Relaxed structures: R-3 ZnGeO3(0001) on I4/mmm Sr4P2O(101)

4 cells of ZnGeO3(0001) on 2 of Sr4P2O(101), with [1-210] along [010]; the film is strained by −3.2% and −3.4% in the plane and +2.6% along its normal. The learned potential PET-MAD placed the film on the substrate, for up to three pairs of terminations. DFT then relaxed up to 6 Å on each side of the interface, with the rest of the substrate held and the rest of the film rigid, and the same atoms of each slab alone.

The interface (32 Ge, 106 O, 20 P, 40 Sr and 32 Zn atoms), relaxed in r2SCAN+rVV10:
230
Lattice="4.796 0 0 0 16.653 0 0 0 53.76" pbc="T T F"
Sr 2.393 6.709 6.644
Sr 4.791 15.035 6.644
O 4.791 7.309 6.796
O 2.393 15.636 6.796
Sr 2.392 1.104 7.926
Sr 4.79 9.43 7.926
P 2.398 4.094 8.545
P 0 12.42 8.545
Sr 0 5.967 8.841
Sr 2.398 14.293 8.841
P 2.393 8.296 9.562
P 4.791 16.622 9.562
Sr 4.794 2.881 10.548
Sr 2.396 11.208 10.548
O 0 5.609 11.266
Sr 2.397 5.599 11.265
O 2.397 13.935 11.266
Sr 4.795 13.925 11.265
Sr 0 8.198 12.055
Sr 2.398 16.524 12.055
P 2.398 2.771 12.927
P 0 11.097 12.927
Sr 0 4.834 13.548
Sr 2.398 13.161 13.548
P 2.398 6.898 14.168
P 0 15.224 14.168
Sr 0 1.471 15.04
Sr 2.398 9.797 15.04
O 0 4.144 15.844
Sr 2.398 4.144 15.844
Sr 0 12.47 15.844
O 2.398 12.47 15.844
Sr 0 6.816 16.648
Sr 2.398 15.143 16.648
P 2.398 1.39 17.52
P 0 9.716 17.52
Sr 0 3.453 18.141
Sr 2.398 11.78 18.141
P 2.398 5.516 18.761
P 0 13.843 18.761
Sr 0 0.09 19.633
Sr 2.398 8.416 19.633
O 0 2.762 20.437
Sr 2.398 2.762 20.437
Sr 0 11.089 20.437
O 2.398 11.089 20.437
Sr 0 5.435 21.241
Sr 2.398 13.762 21.241
P 2.398 0.008 22.113
P 0 8.335 22.113
Sr 0 2.072 22.733
Sr 2.398 10.398 22.733
P 2.27 4.26 23.221
P 0.129 12.586 23.227
Sr 2.58 7.172 24.058
Sr 4.611 15.492 24.067
O 4.505 1.409 24.974
O 2.691 9.731 24.964
Sr 2.131 1.056 25.294
Sr 0.269 9.377 25.308
Sr 4.251 3.968 25.559
Sr 2.947 12.277 25.572
P 3.779 7 27.094
P 3.389 15.325 27.099
P 1.709 3.044 27.361
P 0.716 11.351 27.383
Sr 4.038 1.44 28.23
Sr 1.365 5.754 28.309
Sr 3.201 9.748 28.289
Sr 1.004 14.076 28.329
Zn 3.47 15.411 29.545
Zn 1.373 2.953 29.628
Zn 3.693 7.055 29.552
Zn 1.01 11.269 29.648
O 4.439 0.269 30.414
O 2.139 1.369 30.423
O 4.306 2.867 30.416
O 4.586 5.567 30.423
O 1.88 7.084 30.422
O 4.383 8.649 30.429
O 1.767 15.354 30.44
O 2.127 4.518 30.456
O 2.017 9.776 30.469
O 4.091 11.213 30.484
O 1.93 12.797 30.464
O 4.4 13.923 30.461
Ge 1.193 0.139 31.411
Ge 3.675 4.303 31.4
Ge 1.143 8.476 31.4
Ge 3.484 12.647 31.431
Ge 3.603 1.524 31.591
Ge 1.26 5.709 31.626
Ge 3.524 9.874 31.65
Ge 1.105 14.026 31.638
O 2.667 0.262 32.586
O 0.363 1.369 32.574
O 2.983 2.973 32.56
O 0.329 4.423 32.585
O 2.813 5.537 32.604
O 0.552 7.128 32.568
O 2.62 8.594 32.605
O 0.297 9.683 32.602
O 2.882 11.304 32.641
O 0.182 12.761 32.609
O 2.672 13.868 32.609
O 0.52 15.477 32.607
Zn 1.22 2.91 33.458
Zn 3.594 7.112 33.468
Zn 1.118 11.253 33.469
Zn 3.551 15.404 33.468
Zn 1.167 0.152 34.294
Zn 3.578 4.323 34.29
Zn 1.182 8.488 34.296
Zn 3.558 12.645 34.3
O 4.207 0.1 35.16
O 1.998 1.717 35.16
O 4.503 2.821 35.157
O 1.808 4.263 35.16
O 4.396 5.88 35.16
O 2.104 6.984 35.157
O 4.207 8.427 35.16
O 1.998 10.043 35.16
O 4.503 11.148 35.157
O 1.808 12.59 35.16
O 4.396 14.206 35.16
O 2.104 15.311 35.157
Ge 3.569 1.546 36.098
Ge 1.171 5.709 36.098
Ge 3.569 9.872 36.098
Ge 1.171 14.036 36.098
Ge 1.171 2.935 36.376
Ge 3.569 7.098 36.376
Ge 1.171 11.261 36.376
Ge 3.569 15.425 36.376
O 2.93 0.218 37.313
O 0.237 1.659 37.316
O 2.742 2.764 37.313
O 0.532 4.381 37.313
O 2.635 5.822 37.316
O 0.344 6.927 37.313
O 2.93 8.544 37.313
O 0.237 9.985 37.316
O 2.742 11.09 37.313
O 0.532 12.708 37.313
O 2.635 14.149 37.316
O 0.344 15.253 37.313
Zn 1.169 0.159 38.186
Zn 3.567 4.322 38.186
Zn 1.169 8.485 38.186
Zn 3.567 12.648 38.186
Zn 3.571 1.546 39.005
Zn 1.173 5.709 39.005
Zn 3.571 9.873 39.005
Zn 1.173 14.036 39.005
O 4.503 0.046 39.873
O 1.808 1.488 39.875
O 4.396 3.104 39.875
O 2.104 4.209 39.873
O 4.207 5.651 39.875
O 1.998 7.268 39.875
O 4.503 8.372 39.873
O 1.808 9.814 39.875
O 4.396 11.431 39.875
O 2.104 12.535 39.873
O 4.207 13.978 39.875
O 1.998 15.594 39.875
Ge 1.171 2.933 40.814
Ge 3.569 7.097 40.814
Ge 1.171 11.26 40.814
Ge 3.569 15.423 40.814
Ge 1.171 0.16 41.091
Ge 3.569 4.323 41.091
Ge 1.171 8.486 41.091
Ge 3.569 12.649 41.091
O 0.532 1.606 42.029
O 2.635 3.047 42.032
O 0.344 4.151 42.029
O 2.93 5.769 42.029
O 0.237 7.21 42.032
O 2.742 8.315 42.029
O 0.532 9.932 42.029
O 2.635 11.373 42.032
O 0.344 12.478 42.029
O 2.93 14.095 42.029
O 0.237 15.536 42.032
O 2.742 16.641 42.029
Zn 3.568 1.547 42.914
Zn 1.17 5.71 42.914
Zn 3.568 9.874 42.914
Zn 1.17 14.037 42.914
Zn 1.175 2.941 43.694
Zn 3.573 7.104 43.694
Zn 1.175 11.267 43.694
Zn 3.573 15.43 43.694
O 4.408 0.312 44.606
O 2.083 1.448 44.604
O 4.227 2.899 44.606
O 2.01 4.475 44.606
O 4.481 5.611 44.604
O 1.829 7.062 44.606
O 4.408 8.639 44.606
O 2.083 9.774 44.604
O 4.227 11.225 44.606
O 2.01 12.802 44.606
O 4.481 13.938 44.604
O 1.829 15.389 44.606
Ge 1.175 0.165 45.617
Ge 3.573 4.328 45.617
Ge 1.175 8.492 45.617
Ge 3.573 12.655 45.617
Ge 3.572 1.554 45.769
Ge 1.174 5.718 45.769
Ge 3.572 9.881 45.769
Ge 1.174 14.044 45.769
O 2.645 0.337 46.765
O 0.292 1.357 46.764
O 2.985 2.968 46.765
O 0.247 4.501 46.765
O 2.69 5.52 46.764
O 0.587 7.131 46.765
O 2.645 8.664 46.765
O 0.292 9.683 46.764
O 2.985 11.294 46.765
O 0.247 12.827 46.765
O 2.69 13.847 46.764
O 0.587 15.457 46.765
Zn 1.172 2.941 47.129
Zn 3.57 7.105 47.129
Zn 1.172 11.268 47.129
Zn 3.57 15.431 47.129

The strained slab of R-3 ZnGeO3(0001) alone (32 Ge, 96 O and 32 Zn atoms), relaxed in r2SCAN+rVV10:
160
Lattice="4.796 0 0 0 16.653 0 0 0 30.24" pbc="T T F"
Zn 1.17 2.931 6.586
Zn 3.568 7.095 6.586
Zn 1.17 11.259 6.586
Zn 3.568 15.423 6.586
O 4.153 2.906 6.949
O 1.755 7.069 6.948
O 4.448 8.68 6.949
O 4.153 11.233 6.949
O 1.756 15.396 6.949
O 4.449 0.353 6.95
O 2.095 1.372 6.951
O 2.05 4.516 6.95
O 4.493 5.536 6.951
O 2.095 9.7 6.951
O 2.05 12.844 6.951
O 4.494 13.863 6.951
Ge 1.168 0.156 7.947
Ge 3.566 4.318 7.947
Ge 1.168 8.482 7.947
Ge 3.566 12.646 7.946
Ge 3.566 1.544 8.097
Ge 1.169 5.708 8.097
Ge 3.566 9.871 8.097
Ge 1.168 14.035 8.097
O 2.658 0.263 9.111
O 0.333 1.397 9.11
O 2.912 2.973 9.108
O 0.261 4.426 9.111
O 2.731 5.56 9.11
O 0.514 7.138 9.109
O 2.659 8.588 9.11
O 0.332 9.723 9.11
O 2.912 11.301 9.107
O 0.26 12.752 9.11
O 2.731 13.887 9.11
O 0.515 15.464 9.108
Zn 1.169 2.932 10.019
Zn 3.567 7.095 10.019
Zn 1.169 11.259 10.019
Zn 3.567 15.422 10.019
Zn 1.171 0.163 10.8
Zn 3.569 4.327 10.8
Zn 1.171 8.49 10.8
Zn 3.569 12.653 10.8
O 4.205 0.106 11.685
O 1.997 1.722 11.685
O 4.502 2.827 11.683
O 1.808 4.269 11.685
O 4.395 5.886 11.685
O 2.103 6.99 11.683
O 4.205 8.432 11.685
O 1.997 10.049 11.685
O 4.502 11.153 11.683
O 1.808 12.595 11.685
O 4.395 14.212 11.685
O 2.103 15.317 11.683
Ge 3.568 1.551 12.624
Ge 1.17 5.715 12.624
Ge 3.568 9.878 12.624
Ge 1.17 14.041 12.624
Ge 1.17 2.941 12.901
Ge 3.568 7.104 12.901
Ge 1.17 11.267 12.901
Ge 3.568 15.43 12.901
O 2.93 0.224 13.839
O 0.236 1.664 13.841
O 2.741 2.769 13.839
O 0.531 4.387 13.839
O 2.634 5.828 13.841
O 0.343 6.933 13.839
O 2.93 8.55 13.839
O 0.236 9.991 13.841
O 2.741 11.096 13.839
O 0.531 12.713 13.839
O 2.634 14.154 13.841
O 0.343 15.259 13.839
Zn 1.168 0.164 14.712
Zn 3.566 4.327 14.712
Zn 1.168 8.491 14.712
Zn 3.566 12.654 14.712
Zn 3.57 1.552 15.53
Zn 1.172 5.715 15.53
Zn 3.57 9.878 15.53
Zn 1.172 14.041 15.53
O 4.502 0.051 16.398
O 1.808 1.493 16.401
O 4.395 3.11 16.4
O 2.103 4.215 16.398
O 4.205 5.657 16.401
O 1.997 7.273 16.4
O 4.502 8.378 16.398
O 1.808 9.82 16.401
O 4.395 11.437 16.4
O 2.103 12.541 16.398
O 4.205 13.983 16.401
O 1.997 15.6 16.4
Ge 1.17 2.939 17.339
Ge 3.568 7.102 17.339
Ge 1.17 11.266 17.339
Ge 3.568 15.429 17.339
Ge 1.17 0.165 17.616
Ge 3.568 4.328 17.616
Ge 1.17 8.492 17.616
Ge 3.568 12.655 17.616
O 0.531 1.611 18.554
O 2.634 3.052 18.557
O 0.343 4.157 18.554
O 2.93 5.774 18.554
O 0.236 7.215 18.557
O 2.741 8.32 18.554
O 0.531 9.938 18.554
O 2.634 11.379 18.557
O 0.343 12.484 18.554
O 2.93 14.101 18.554
O 0.236 15.542 18.557
O 2.741 16.647 18.554
Zn 3.567 1.553 19.44
Zn 1.169 5.716 19.44
Zn 3.567 9.879 19.44
Zn 1.169 14.043 19.44
Zn 1.174 2.946 20.219
Zn 3.572 7.109 20.219
Zn 1.174 11.273 20.219
Zn 3.572 15.436 20.219
O 4.407 0.318 21.131
O 2.082 1.453 21.13
O 4.226 2.904 21.132
O 2.009 4.481 21.131
O 4.479 5.617 21.13
O 1.828 7.068 21.132
O 4.407 8.644 21.131
O 2.082 9.78 21.13
O 4.226 11.231 21.132
O 2.009 12.807 21.131
O 4.479 13.943 21.13
O 1.828 15.394 21.132
Ge 1.174 0.171 22.143
Ge 3.572 4.334 22.143
Ge 1.174 8.497 22.143
Ge 3.572 12.66 22.143
Ge 3.571 1.56 22.294
Ge 1.173 5.723 22.294
Ge 3.571 9.887 22.294
Ge 1.173 14.05 22.294
O 2.644 0.343 23.29
O 0.291 1.362 23.289
O 2.984 2.973 23.291
O 0.246 4.506 23.29
O 2.689 5.526 23.289
O 0.586 7.137 23.291
O 2.644 8.669 23.29
O 0.291 9.689 23.289
O 2.984 11.3 23.291
O 0.246 12.833 23.29
O 2.689 13.852 23.289
O 0.586 15.463 23.291
Zn 1.171 2.947 23.654
Zn 3.569 7.11 23.654
Zn 1.171 11.273 23.654
Zn 3.569 15.437 23.654

The interface (32 Ge, 106 O, 20 P, 40 Sr and 32 Zn atoms), relaxed in r2SCAN+rVV10:
230
Lattice="4.796 0 0 0 16.653 0 0 0 53.76" pbc="T T F"
Sr 2.384 1.209 6.71
Sr 4.782 9.535 6.71
Sr 0.002 5.806 7.34
Sr 2.4 14.133 7.34
P 2.399 3.919 7.396
P 0.001 12.245 7.396
P 2.385 8.236 8.156
P 4.783 16.562 8.156
Sr 4.792 2.813 9.304
Sr 2.394 11.139 9.304
O 4.795 5.59 9.828
O 2.397 13.917 9.828
Sr 2.397 5.558 9.89
Sr 4.795 13.885 9.89
Sr 4.794 8.115 10.65
Sr 2.396 16.441 10.65
P 2.398 2.771 11.573
P 0 11.097 11.573
Sr 0 4.834 12.193
Sr 2.398 13.161 12.193
P 2.398 6.898 12.814
P 0 15.224 12.814
Sr 0 1.471 13.686
Sr 2.398 9.797 13.686
O 0 4.144 14.489
Sr 2.398 4.144 14.489
Sr 0 12.47 14.489
O 2.398 12.47 14.489
Sr 0 6.816 15.293
Sr 2.398 15.143 15.293
P 2.398 1.39 16.165
P 0 9.716 16.165
Sr 0 3.453 16.786
Sr 2.398 11.78 16.786
P 2.398 5.516 17.407
P 0 13.843 17.407
Sr 0 0.09 18.279
Sr 2.398 8.416 18.279
O 0 2.762 19.082
Sr 2.398 2.762 19.082
Sr 0 11.089 19.082
O 2.398 11.089 19.082
Sr 0 5.435 19.886
Sr 2.398 13.762 19.886
P 2.398 0.008 20.758
P 0 8.335 20.758
Sr 0 2.072 21.379
Sr 2.398 10.398 21.379
P 2.398 4.135 21.999
P 0 12.462 21.999
Sr 2.398 7.035 22.871
Sr 0 15.361 22.871
Sr 2.257 1.381 23.672
Sr 0.143 9.701 23.67
O 4.645 1.532 23.779
O 2.552 9.857 23.781
Sr 0.104 4.115 24.36
Sr 2.293 12.441 24.362
P 0.351 7.016 25.085
P 2.054 15.345 25.076
Sr 4.344 0.351 25.996
Sr 2.86 8.685 26.007
P 1.29 2.84 27.04
P 1.135 11.163 27.058
Sr 3.546 4.814 27.957
O 3.24 7.336 27.993
Sr 3.651 13.133 27.97
O 3.957 15.659 27.983
Sr 0.845 8.221 28.31
Sr 1.575 16.582 28.28
Zn 1.242 2.95 29.394
Zn 1.23 11.29 29.409
Zn 3.457 7.193 29.883
Zn 3.765 15.517 29.877
O 4.289 3.054 30.34
O 2.102 4.523 30.31
O 4.443 5.607 30.328
O 2.187 12.832 30.309
O 4.563 13.871 30.341
O 4.654 0.417 30.418
O 2.137 1.433 30.372
O 1.687 7.206 30.446
O 2.003 9.758 30.411
O 4.28 11.331 30.377
O 1.914 15.51 30.423
O 4.477 8.683 30.461
Ge 3.677 1.65 31.34
Ge 1.169 5.735 31.371
Ge 3.555 9.965 31.358
Ge 1.286 14.057 31.359
Ge 3.587 4.369 31.477
Ge 3.666 12.679 31.503
Ge 1.28 0.251 31.612
Ge 1.153 8.564 31.647
O 2.847 0.392 32.549
O 2.978 2.958 32.498
O 0.343 4.537 32.509
O 2.677 5.645 32.489
O 2.965 11.299 32.524
O 0.417 12.87 32.53
O 2.763 13.968 32.498
O 0.621 15.426 32.529
O 0.335 1.521 32.573
O 0.533 7.085 32.596
O 2.737 8.714 32.563
O 0.24 9.832 32.599
Zn 1.236 3.034 33.411
Zn 3.564 7.146 33.426
Zn 1.221 11.322 33.415
Zn 3.652 15.469 33.418
Zn 3.623 1.607 34.233
Zn 1.204 5.78 34.241
Zn 3.622 9.931 34.243
Zn 1.225 14.096 34.239
O 4.444 0.049 35.107
O 1.856 1.666 35.107
O 4.55 3.108 35.105
O 2.046 4.212 35.107
O 4.254 5.829 35.107
O 2.152 7.271 35.105
O 4.444 8.376 35.107
O 1.856 9.992 35.107
O 4.55 11.434 35.105
O 2.046 12.539 35.107
O 4.254 14.156 35.107
O 2.152 15.598 35.105
Ge 1.218 0.22 36.046
Ge 3.616 4.383 36.046
Ge 1.218 8.547 36.046
Ge 3.616 12.71 36.046
Ge 1.218 2.994 36.323
Ge 3.616 7.157 36.323
Ge 1.218 11.321 36.323
Ge 3.616 15.484 36.323
O 2.683 0.107 37.264
O 0.58 1.548 37.261
O 2.789 3.166 37.261
O 0.284 4.27 37.264
O 2.978 5.711 37.261
O 0.391 7.329 37.261
O 2.683 8.434 37.264
O 0.58 9.874 37.261
O 2.789 11.492 37.261
O 0.284 12.597 37.264
O 2.978 14.038 37.261
O 0.391 15.655 37.261
Zn 3.614 1.607 38.134
Zn 1.216 5.771 38.134
Zn 3.614 9.934 38.134
Zn 1.216 14.097 38.134
Zn 1.22 0.22 38.952
Zn 3.618 4.383 38.952
Zn 1.22 8.546 38.952
Zn 3.618 12.71 38.952
O 4.254 0.278 39.823
O 2.152 1.72 39.82
O 4.444 2.825 39.823
O 1.856 4.441 39.823
O 4.55 5.883 39.82
O 2.046 6.988 39.823
O 4.254 8.605 39.823
O 2.152 10.047 39.82
O 4.444 11.151 39.823
O 1.856 12.768 39.823
O 4.55 14.21 39.82
O 2.046 15.314 39.823
Ge 1.218 2.996 40.761
Ge 3.616 7.159 40.761
Ge 1.218 11.322 40.761
Ge 3.616 15.485 40.761
Ge 3.616 1.606 41.039
Ge 1.218 5.77 41.039
Ge 3.616 9.933 41.039
Ge 1.218 14.096 41.039
O 2.978 0.16 41.976
O 0.391 1.778 41.976
O 2.683 2.882 41.979
O 0.58 4.324 41.976
O 2.789 5.941 41.976
O 0.284 7.046 41.979
O 2.978 8.487 41.976
O 0.391 10.104 41.976
O 2.683 11.209 41.979
O 0.58 12.65 41.976
O 2.789 14.268 41.976
O 0.284 15.372 41.979
Zn 1.217 0.219 42.862
Zn 3.615 4.382 42.862
Zn 1.217 8.545 42.862
Zn 3.615 12.708 42.862
Zn 1.222 2.989 43.642
Zn 3.62 7.152 43.642
Zn 1.222 11.315 43.642
Zn 3.62 15.478 43.642
O 4.528 0.318 44.552
O 2.057 1.454 44.553
O 4.274 3.03 44.554
O 2.13 4.481 44.552
O 4.455 5.617 44.553
O 1.876 7.194 44.554
O 4.528 8.645 44.552
O 2.057 9.78 44.553
O 4.274 11.357 44.554
O 2.13 12.808 44.552
O 4.455 13.944 44.553
O 1.876 15.52 44.554
Ge 3.62 1.601 45.565
Ge 1.222 5.764 45.565
Ge 3.62 9.927 45.565
Ge 1.222 14.091 45.565
Ge 1.222 0.211 45.716
Ge 3.619 4.375 45.716
Ge 1.222 8.538 45.716
Ge 3.619 12.701 45.716
O 2.737 0.409 46.712
O 0.294 1.428 46.713
O 3.032 2.961 46.713
O 0.34 4.572 46.712
O 2.692 5.592 46.713
O 0.634 7.125 46.713
O 2.737 8.736 46.712
O 0.294 9.755 46.713
O 3.032 11.288 46.713
O 0.34 12.899 46.712
O 2.692 13.918 46.713
O 0.634 15.451 46.713
Zn 1.219 2.988 47.077
Zn 3.617 7.151 47.077
Zn 1.219 11.314 47.077
Zn 3.617 15.478 47.077
